Relaxed structures from a DFT study of Si on Zr's site next to Ti on Zr's site in ZrO2 (P21/c)

They can include metastable forms, forms that only their symmetry keeps from distorting, and reference structures, such as a clean host or a free molecule. Many lattices were held, and may come from another functional. Learned potentials proposed many of the starting structures, and made any amorphous part.

A supercell with the defect (48 O, 1 Si, 1 Ti and 22 Zr atoms), relaxed in HSE06:
72
Lattice="-6.0151 5.2249 5.2704 -6.0151 -5.2249 5.2704 3.43 0 10.5114" pbc="T T T"
O -0.747 -1.146 2.931
Si -2.331 -0.639 3.265
O -3.261 0.728 3.333
Zr -4.564 2.298 4.129
O -2.921 -1.658 4.395
O -1.01 1.361 5.267
O -5.803 -1.272 5.42
O -5.809 3.949 5.487
O -0.519 -1.414 5.602
O -3.873 -3.512 5.979
O -3.871 1.662 5.984
Zr -2.164 -2.344 6.396
Zr -2.164 2.793 6.365
Zr -5.091 -4.912 6.785
Zr -5.101 0.243 6.821
Zr 0.038 0.228 6.767
O -3.425 -0.908 7.12
O -6.531 -3.717 7.686
O -6.64 1.451 7.748
O -1.531 1.337 7.81
O -6.237 -1.242 8.05
O -1.123 -1.333 8.097
O -9.466 0.942 8.64
O -4.304 -4.293 8.652
O 0.839 0.929 8.651
O -4.349 0.976 8.663
Zr -7.787 -0.214 9.02
Zr -2.684 -0.199 9.027
Zr 2.525 -0.246 8.979
Zr -5.579 -2.873 9.448
Zr -5.612 2.472 9.483
O -8.979 -1.722 9.741
O -3.858 -1.683 9.773
O -3.879 3.558 9.775
O -7.112 1.281 10.391
O -1.948 1.294 10.405
O -6.67 -1.238 10.662
O -1.523 -1.148 10.712
O -4.671 -3.593 11.28
O -4.723 1.65 11.262
O 0.343 1.568 11.312
Zr -3.064 -2.382 11.626
Zr -3.062 2.826 11.634
Ti -0.859 0.3 11.902
Zr -5.966 0.225 12.037
O 0.57 -1.062 12.27
O -9.479 -0.951 12.418
O -4.303 -0.946 12.404
O -4.242 4.289 12.401
O -2.361 -3.931 13.006
O -7.521 1.347 13.012
O -2.189 1.252 12.958
O -1.99 -1.399 13.32
O -7.089 -1.344 13.292
O -1.925 3.813 13.326
O -5.151 0.959 13.881
Zr -3.503 -0.268 14.255
Zr -8.674 -0.232 14.255
Zr -1.282 -2.867 14.638
Zr -6.411 -2.857 14.667
Zr -6.403 2.375 14.655
O -4.731 -1.701 15.038
O -4.717 3.532 15.003
O -2.81 -3.949 15.609
O -7.94 1.298 15.644
O -2.787 1.284 15.596
O -7.535 -1.278 15.928
O -5.58 1.608 16.491
Zr -3.943 2.803 16.817
Zr -3.907 -2.363 16.913
Zr -6.829 0.209 17.297
O -5.165 -0.959 17.666

A supercell with the defect (48 O, 1 Si, 1 Ti and 22 Zr atoms), relaxed in PBEsol:
72
Lattice="-6.0151 5.2249 5.2704 -6.0151 -5.2249 5.2704 3.43 0 10.5114" pbc="T T T"
Si -2.307 -0.614 3.27
O -3.285 0.74 3.35
Zr -4.576 2.303 4.134
O -2.909 -1.665 4.388
O -1.03 1.341 5.257
O -5.791 -1.275 5.404
O -5.792 3.943 5.473
O -0.507 -1.408 5.591
O -3.88 -3.498 5.989
O -3.878 1.679 6.003
Zr -2.155 -2.341 6.39
Zr -2.156 2.8 6.365
Zr -5.094 -4.914 6.787
Zr -5.109 0.243 6.813
Zr 0.028 0.231 6.77
O -3.419 -0.897 7.105
O -6.563 -3.742 7.699
O -1.542 1.341 7.815
O -6.655 1.438 7.755
O -6.227 -1.261 8.037
O -1.11 -1.331 8.085
O -6.728 4.064 8.195
O -4.312 -4.305 8.663
O -9.474 0.931 8.656
O 0.83 0.911 8.671
O -4.36 0.957 8.677
Zr -7.78 -0.217 9.013
Zr -2.683 -0.211 9.024
Zr 2.531 -0.249 8.983
Zr -5.591 -2.88 9.443
Zr -5.612 2.463 9.476
O -8.971 -1.73 9.727
O -3.853 -1.702 9.756
O -3.867 3.538 9.757
O -7.12 1.277 10.399
O -1.963 1.28 10.415
O -6.655 -1.242 10.651
O -1.506 -1.165 10.695
O -4.688 -3.574 11.296
O 0.33 1.595 11.33
O -4.73 1.664 11.28
Zr -3.059 -2.377 11.624
Zr -3.058 2.831 11.635
Ti -0.876 0.298 11.912
Zr -5.972 0.23 12.038
O 0.602 -1.022 12.25
O -9.467 -0.938 12.401
O -4.291 -0.929 12.387
O -4.234 4.309 12.384
O -2.374 -3.915 13.017
O -7.532 1.35 13.02
O -2.217 1.264 12.974
O -1.956 -1.375 13.294
O -7.076 -1.345 13.284
O -1.911 3.824 13.317
O -5.163 0.942 13.903
Zr -3.497 -0.267 14.251
Zr -8.663 -0.237 14.254
Zr -1.285 -2.86 14.638
Zr -6.42 -2.864 14.673
Zr -6.415 2.376 14.661
O -4.72 -1.72 15.017
O -4.707 3.514 14.987
O -2.818 -3.951 15.619
O -2.798 1.278 15.61
O -7.954 1.288 15.653
O -7.524 -1.28 15.918
O -5.596 1.635 16.514
Zr -3.939 2.809 16.823
Zr -3.907 -2.367 16.908
Zr -6.841 0.215 17.3
O -5.155 -0.937 17.644

A supercell with the defect (48 O, 1 Si, 1 Ti and 22 Zr atoms), relaxed in RPBE:
72
Lattice="-6.0151 5.2249 5.2704 -6.0151 -5.2249 5.2704 3.43 0 10.5114" pbc="T T T"
Si -2.275 -0.587 3.275
O -3.274 0.749 3.374
Zr -4.707 -2.846 4.126
Zr -4.575 2.31 4.135
O -2.887 -1.659 4.371
O -1.059 1.307 5.234
O -5.779 -1.277 5.397
O -5.776 3.938 5.47
O -0.501 -1.406 5.583
O -3.89 -3.489 6.004
O -3.891 1.69 6.019
Zr -2.159 -2.341 6.388
Zr -2.159 2.796 6.364
Zr -5.105 -4.922 6.789
Zr -5.113 0.236 6.809
Zr 0.022 0.224 6.766
O -3.413 -0.887 7.087
O -6.607 -3.767 7.708
O -1.556 1.343 7.813
O -6.671 1.436 7.758
O -6.217 -1.275 8.031
O -1.1 -1.327 8.08
O -6.694 4.077 8.199
O -4.327 -4.317 8.675
O -9.481 0.923 8.673
O -4.373 0.946 8.69
O 0.82 0.899 8.687
Zr -7.776 -0.214 9.01
Zr -2.688 -0.21 9.025
Zr 2.531 -0.241 8.984
Zr -5.607 -2.891 9.441
Zr -5.615 2.471 9.468
O -8.962 -1.735 9.71
O -3.846 -1.718 9.735
O -3.861 3.527 9.736
O -7.131 1.273 10.401
O -1.978 1.275 10.419
O -6.642 -1.252 10.649
O -1.488 -1.175 10.689
O -4.712 -3.558 11.314
O 0.319 1.605 11.347
O -4.736 1.671 11.296
Zr -3.062 -2.379 11.62
Zr -3.059 2.828 11.638
Ti -0.882 0.286 11.922
Zr -5.974 0.227 12.037
O 0.638 -0.992 12.248
O -9.464 -0.935 12.383
O -4.279 -0.917 12.371
O -4.224 4.323 12.365
O -2.386 -3.902 13.022
O -7.547 1.35 13.023
O -2.233 1.269 12.984
O -1.925 -1.354 13.281
O -7.066 -1.344 13.281
O -1.897 3.831 13.314
O -5.172 0.933 13.919
Zr -3.493 -0.259 14.251
Zr -8.662 -0.235 14.252
Zr -6.42 -2.863 14.673
Zr -6.418 2.382 14.663
O -4.712 -1.73 14.998
O -4.697 3.504 14.971
O -2.829 -3.95 15.623
O -2.812 1.277 15.615
O -7.969 1.285 15.656
O -7.513 -1.282 15.915
O -5.608 1.652 16.533
Zr -3.935 2.807 16.824
Zr -3.914 -2.377 16.907
Zr -6.846 0.212 17.301
O -5.147 -0.924 17.623

A supercell with the defect (48 O, 1 Si, 1 Ti and 22 Zr atoms), relaxed in r2SCAN:
72
Lattice="-6.0151 5.2249 5.2704 -6.0151 -5.2249 5.2704 3.43 0 10.5114" pbc="T T T"
Si -2.309 -0.618 3.268
O -3.263 0.733 3.355
Zr -4.712 -2.852 4.127
Zr -4.568 2.305 4.13
O -2.905 -1.659 4.38
O -1.033 1.337 5.254
O -5.79 -1.276 5.402
O -5.792 3.942 5.474
O -0.51 -1.411 5.588
O -3.881 -3.502 5.991
O -3.878 1.673 5.999
Zr -2.162 -2.346 6.39
Zr -2.161 2.794 6.366
Zr -5.1 -4.92 6.79
Zr -5.109 0.237 6.813
Zr 0.029 0.224 6.767
O -3.42 -0.898 7.102
O -6.564 -3.737 7.701
O -1.544 1.341 7.817
O -6.658 1.444 7.758
O -6.227 -1.255 8.035
O -1.111 -1.328 8.082
O -6.736 4.083 8.198
O -4.315 -4.306 8.666
O -9.475 0.933 8.656
O 0.829 0.913 8.671
O -4.36 0.961 8.675
Zr -7.78 -0.21 9.014
Zr -2.685 -0.204 9.026
Zr 2.529 -0.242 8.984
Zr -5.593 -2.878 9.444
Zr -5.612 2.475 9.472
O -8.972 -1.724 9.726
O -3.851 -1.701 9.754
O -3.869 3.543 9.758
O -7.121 1.278 10.399
O -1.962 1.279 10.419
O -6.655 -1.245 10.652
O -1.502 -1.166 10.696
O -4.69 -3.577 11.299
O 0.331 1.583 11.333
O -4.73 1.661 11.277
Zr -3.061 -2.383 11.625
Zr -3.061 2.823 11.637
Ti -0.874 0.285 11.915
Zr -5.971 0.225 12.036
O 0.598 -1.032 12.262
O -9.473 -0.945 12.403
O -4.288 -0.928 12.385
O -4.233 4.306 12.384
O -2.374 -3.915 13.021
O -7.535 1.349 13.022
O -2.21 1.258 12.977
O -1.951 -1.37 13.291
O -7.077 -1.343 13.282
O -1.91 3.823 13.315
O -5.161 0.949 13.899
Zr -3.497 -0.259 14.251
Zr -8.664 -0.231 14.256
Zr -6.417 -2.859 14.673
Zr -6.413 2.384 14.661
O -4.722 -1.716 15.015
O -4.71 3.522 14.99
O -2.821 -3.949 15.621
O -2.8 1.281 15.609
O -7.954 1.291 15.655
O -7.524 -1.283 15.918
O -5.594 1.628 16.511
Zr -3.941 2.804 16.822
Zr -3.913 -2.375 16.908
Zr -6.839 0.208 17.3
O -5.155 -0.939 17.642
